Relaxed structures from a DFT study of CCHC(C)CHO adsorbed on Ru(10-11)

They can include metastable forms and reference structures, such as a clean host or a free molecule. Learned potentials proposed many of the starting structures, and made any amorphous part.

A slab (C5H2ORu56), relaxed in rev-vdW-DF2 with the first 28 atoms held:
64
Lattice="9.7555 0 0 -4.8777 9.4871 0 0 0 22.5" pbc="T T F"
Ru 3.493 0 6
Ru 8.371 1.355 6
Ru 3.493 2.711 6
Ru -1.385 4.066 6
Ru 3.493 5.421 6
Ru -1.385 6.777 6
Ru 3.493 8.132 6
Ru 0.866 0 6.343
Ru 5.743 1.355 6.343
Ru 0.866 2.711 6.343
Ru 5.744 4.066 6.343
Ru 0.866 5.421 6.343
Ru 5.744 6.777 6.343
Ru 0.866 8.132 6.343
Ru 7.241 0 8.058
Ru 2.363 1.355 8.058
Ru 7.241 2.711 8.058
Ru 2.363 4.066 8.058
Ru -2.515 5.421 8.058
Ru 2.363 6.777 8.058
Ru -2.515 8.132 8.058
Ru 4.614 0 8.401
Ru -0.264 1.355 8.401
Ru 4.614 2.711 8.401
Ru -0.264 4.066 8.401
Ru 4.614 5.421 8.401
Ru -0.264 6.777 8.401
Ru 4.614 8.132 8.401
Ru 1.225 0.008 10.134
Ru 6.104 1.355 10.132
Ru 1.212 2.718 10.143
Ru 6.119 4.063 10.129
Ru 1.227 5.426 10.134
Ru 6.117 6.786 10.127
Ru 1.222 8.141 10.165
Ru 3.473 1.384 10.5
Ru 8.348 2.697 10.478
Ru 3.473 4.057 10.459
Ru -1.391 5.426 10.469
Ru 3.462 6.79 10.472
Ru -1.391 8.152 10.473
Ru 3.469 9.476 10.504
Ru 4.98 0.011 12.146
Ru 0.124 1.359 12.143
Ru 0.094 4.059 12.133
Ru 0.097 6.782 12.13
Ru 5.008 2.746 12.222
Ru 5.012 5.423 12.208
Ru 5.037 8.116 12.206
Ru 7.193 1.387 12.413
Ru 7.258 4.078 12.427
Ru -2.497 6.776 12.423
Ru -2.551 9.484 12.422
Ru 2.361 2.664 12.47
Ru 2.335 5.404 12.512
Ru 2.386 8.203 12.555
C 3.804 6.784 13.267
C 3.815 4.032 13.367
C 3.182 6.15 14.442
C 3.215 4.709 14.491
O 1.926 8.098 14.683
C 2.299 7.004 15.192
H 2.657 4.176 15.27
H 1.943 6.739 16.202

A slab (C5H2ORu56), relaxed in rev-vdW-DF2 with the first 28 atoms held:
64
Lattice="9.7555 0 0 -4.8777 9.4871 0 0 0 22.5" pbc="T T F"
Ru 3.493 0 6
Ru 8.371 1.355 6
Ru 3.493 2.711 6
Ru -1.385 4.066 6
Ru 3.493 5.421 6
Ru -1.385 6.777 6
Ru 3.493 8.132 6
Ru 0.866 0 6.343
Ru 5.743 1.355 6.343
Ru 0.866 2.711 6.343
Ru 5.744 4.066 6.343
Ru 0.866 5.421 6.343
Ru 5.744 6.777 6.343
Ru 0.866 8.132 6.343
Ru 7.241 0 8.058
Ru 2.363 1.355 8.058
Ru 7.241 2.711 8.058
Ru 2.363 4.066 8.058
Ru -2.515 5.421 8.058
Ru 2.363 6.777 8.058
Ru -2.515 8.132 8.058
Ru 4.614 0 8.401
Ru -0.264 1.355 8.401
Ru 4.614 2.711 8.401
Ru -0.264 4.066 8.401
Ru 4.614 5.421 8.401
Ru -0.264 6.777 8.401
Ru 4.614 8.132 8.401
Ru 1.223 2.724 10.122
Ru 6.089 4.07 10.146
Ru 1.201 5.43 10.138
Ru 6.127 6.767 10.134
Ru 1.225 8.132 10.124
Ru 1.24 0.019 10.159
Ru 6.071 1.352 10.153
Ru 8.345 0.009 10.449
Ru 3.469 6.773 10.445
Ru 3.455 1.361 10.499
Ru 8.335 2.712 10.488
Ru 3.458 4.074 10.5
Ru -1.416 5.425 10.504
Ru -1.403 8.128 10.467
Ru 0.12 4.092 12.146
Ru 0.131 6.791 12.127
Ru 5.01 8.105 12.139
Ru 0.117 9.478 12.14
Ru 0.079 1.407 12.171
Ru 5.014 2.693 12.15
Ru 4.999 5.405 12.168
Ru 2.307 2.739 12.414
Ru 7.207 4.066 12.426
Ru 7.236 1.357 12.512
Ru 2.36 5.398 12.507
Ru -2.474 6.766 12.465
Ru 2.367 8.17 12.486
Ru 2.355 0.059 12.569
C 8.739 0.039 13.351
C 3.61 6.764 13.375
C 4.604 7.321 14.24
C 4.816 8.759 14.171
O -2.515 8.425 14.342
C -3.558 9.273 14.448
H 5.284 6.707 14.842
H 1.448 0.633 15.137

A slab (C5H2ORu56), relaxed in rev-vdW-DF2 with the first 28 atoms held:
64
Lattice="9.7555 0 0 -4.8777 9.4871 0 0 0 22.5" pbc="T T F"
Ru 3.493 0 6
Ru 8.371 1.355 6
Ru 3.493 2.711 6
Ru -1.385 4.066 6
Ru 3.493 5.421 6
Ru -1.385 6.777 6
Ru 3.493 8.132 6
Ru 0.866 0 6.343
Ru 5.743 1.355 6.343
Ru 0.866 2.711 6.343
Ru 5.744 4.066 6.343
Ru 0.866 5.421 6.343
Ru 5.744 6.777 6.343
Ru 0.866 8.132 6.343
Ru 7.241 0 8.058
Ru 2.363 1.355 8.058
Ru 7.241 2.711 8.058
Ru 2.363 4.066 8.058
Ru -2.515 5.421 8.058
Ru 2.363 6.777 8.058
Ru -2.515 8.132 8.058
Ru 4.614 0 8.401
Ru -0.264 1.355 8.401
Ru 4.614 2.711 8.401
Ru -0.264 4.066 8.401
Ru 4.614 5.421 8.401
Ru -0.264 6.777 8.401
Ru 4.614 8.132 8.401
Ru 1.247 0.016 10.135
Ru 1.227 2.713 10.143
Ru 6.133 6.75 10.134
Ru 1.207 8.14 10.14
Ru 6.095 1.352 10.15
Ru 6.095 4.064 10.163
Ru 1.204 5.433 10.152
Ru 8.339 0.024 10.446
Ru 3.488 1.385 10.468
Ru 8.343 2.711 10.512
Ru 3.456 4.075 10.484
Ru -1.398 5.395 10.477
Ru 3.463 6.779 10.454
Ru -1.412 8.126 10.49
Ru 5.01 0.013 12.14
Ru 5.002 2.7 12.142
Ru 0.133 4.095 12.142
Ru 4.996 5.402 12.129
Ru 0.106 6.789 12.15
Ru 5.012 8.114 12.09
Ru 0.148 1.381 12.19
Ru 2.372 2.76 12.427
Ru 7.22 4.088 12.44
Ru 2.347 5.449 12.414
Ru 2.394 0.062 12.533
Ru 2.352 8.097 12.465
Ru 7.262 1.365 12.573
Ru -2.548 6.793 12.554
C 3.832 9.417 13.208
C -3.537 8.166 13.697
C -0.204 0.495 14.271
O 7.814 2.055 14.521
C -3.784 9.307 14.508
C -0.785 1.634 14.9
H 1.701 0.083 15.382
H -0.299 2.166 15.733

A slab (C5H2ORu56), relaxed in rev-vdW-DF2 with the first 28 atoms held:
64
Lattice="9.7555 0 0 -4.8777 9.4871 0 0 0 22.5" pbc="T T F"
Ru 3.493 0 6
Ru 8.371 1.355 6
Ru 3.493 2.711 6
Ru -1.385 4.066 6
Ru 3.493 5.421 6
Ru -1.385 6.777 6
Ru 3.493 8.132 6
Ru 0.866 0 6.343
Ru 5.743 1.355 6.343
Ru 0.866 2.711 6.343
Ru 5.744 4.066 6.343
Ru 0.866 5.421 6.343
Ru 5.744 6.777 6.343
Ru 0.866 8.132 6.343
Ru 7.241 0 8.058
Ru 2.363 1.355 8.058
Ru 7.241 2.711 8.058
Ru 2.363 4.066 8.058
Ru -2.515 5.421 8.058
Ru 2.363 6.777 8.058
Ru -2.515 8.132 8.058
Ru 4.614 0 8.401
Ru -0.264 1.355 8.401
Ru 4.614 2.711 8.401
Ru -0.264 4.066 8.401
Ru 4.614 5.421 8.401
Ru -0.264 6.777 8.401
Ru 4.614 8.132 8.401
Ru 6.087 1.362 10.14
Ru 1.226 2.707 10.138
Ru 6.079 4.077 10.136
Ru 6.082 6.78 10.121
Ru 1.233 8.151 10.133
Ru -3.683 9.482 10.137
Ru 1.238 5.418 10.157
Ru 8.342 0.002 10.481
Ru 3.448 1.354 10.511
Ru -1.399 2.733 10.49
Ru 3.463 4.048 10.469
Ru -1.396 5.415 10.466
Ru 3.443 6.765 10.491
Ru -1.413 8.143 10.451
Ru 0.105 1.319 12.132
Ru 5.02 2.742 12.138
Ru 4.974 5.426 12.141
Ru 4.996 8.114 12.132
Ru 4.992 0.042 12.165
Ru 0.101 4 12.212
Ru 0.133 6.872 12.18
Ru 7.202 1.371 12.418
Ru 2.356 2.655 12.434
Ru 2.402 8.206 12.432
Ru 2.357 0.015 12.504
Ru 7.215 4.07 12.491
Ru -2.522 6.754 12.483
Ru 2.369 5.47 12.551
C -1.091 5.403 13.295
C -1.25 8.131 13.394
O 1.277 4.143 14.019
C -0.136 6.082 14.18
C -0.293 7.524 14.286
C 1.177 5.447 14.422
H 0.394 8.113 14.905
H 1.784 5.72 15.296

A slab (C5H2ORu56), relaxed in rev-vdW-DF2 with the first 28 atoms held:
64
Lattice="9.7555 0 0 -4.8777 9.4871 0 0 0 22.5" pbc="T T F"
Ru 3.493 0 6
Ru 8.371 1.355 6
Ru 3.493 2.711 6
Ru -1.385 4.066 6
Ru 3.493 5.421 6
Ru -1.385 6.777 6
Ru 3.493 8.132 6
Ru 0.866 0 6.343
Ru 5.743 1.355 6.343
Ru 0.866 2.711 6.343
Ru 5.744 4.066 6.343
Ru 0.866 5.421 6.343
Ru 5.744 6.777 6.343
Ru 0.866 8.132 6.343
Ru 7.241 0 8.058
Ru 2.363 1.355 8.058
Ru 7.241 2.711 8.058
Ru 2.363 4.066 8.058
Ru -2.515 5.421 8.058
Ru 2.363 6.777 8.058
Ru -2.515 8.132 8.058
Ru 4.614 0 8.401
Ru -0.264 1.355 8.401
Ru 4.614 2.711 8.401
Ru -0.264 4.066 8.401
Ru 4.614 5.421 8.401
Ru -0.264 6.777 8.401
Ru 4.614 8.132 8.401
Ru 1.21 0.002 10.102
Ru 6.11 1.368 10.147
Ru 1.198 2.71 10.141
Ru 6.094 4.075 10.132
Ru 6.084 6.781 10.128
Ru 1.215 5.431 10.159
Ru 1.239 8.131 10.155
Ru 3.465 1.367 10.455
Ru 8.341 2.722 10.482
Ru 3.462 4.058 10.503
Ru -1.401 5.439 10.496
Ru 3.456 6.774 10.485
Ru -1.383 8.125 10.463
Ru 3.452 9.485 10.48
Ru 0.114 1.351 12.131
Ru 4.987 5.434 12.14
Ru 4.996 8.134 12.12
Ru 5.03 0.047 12.181
Ru 4.982 2.731 12.187
Ru 0.132 4.042 12.157
Ru 0.153 6.797 12.266
Ru 2.337 0.023 12.45
Ru 7.278 1.424 12.432
Ru 7.199 4.074 12.415
Ru 2.351 5.372 12.436
Ru 2.363 2.693 12.515
Ru -2.555 6.718 12.476
Ru 2.455 8.134 12.511
C -1.379 8.067 13.338
C 3.75 1.311 13.386
C -0.334 8.593 14.17
C 4.628 0.561 14.274
C 0.749 7.611 14.412
O 2.005 8.062 14.475
H 5.377 1.024 14.925
H 0.506 6.708 14.995
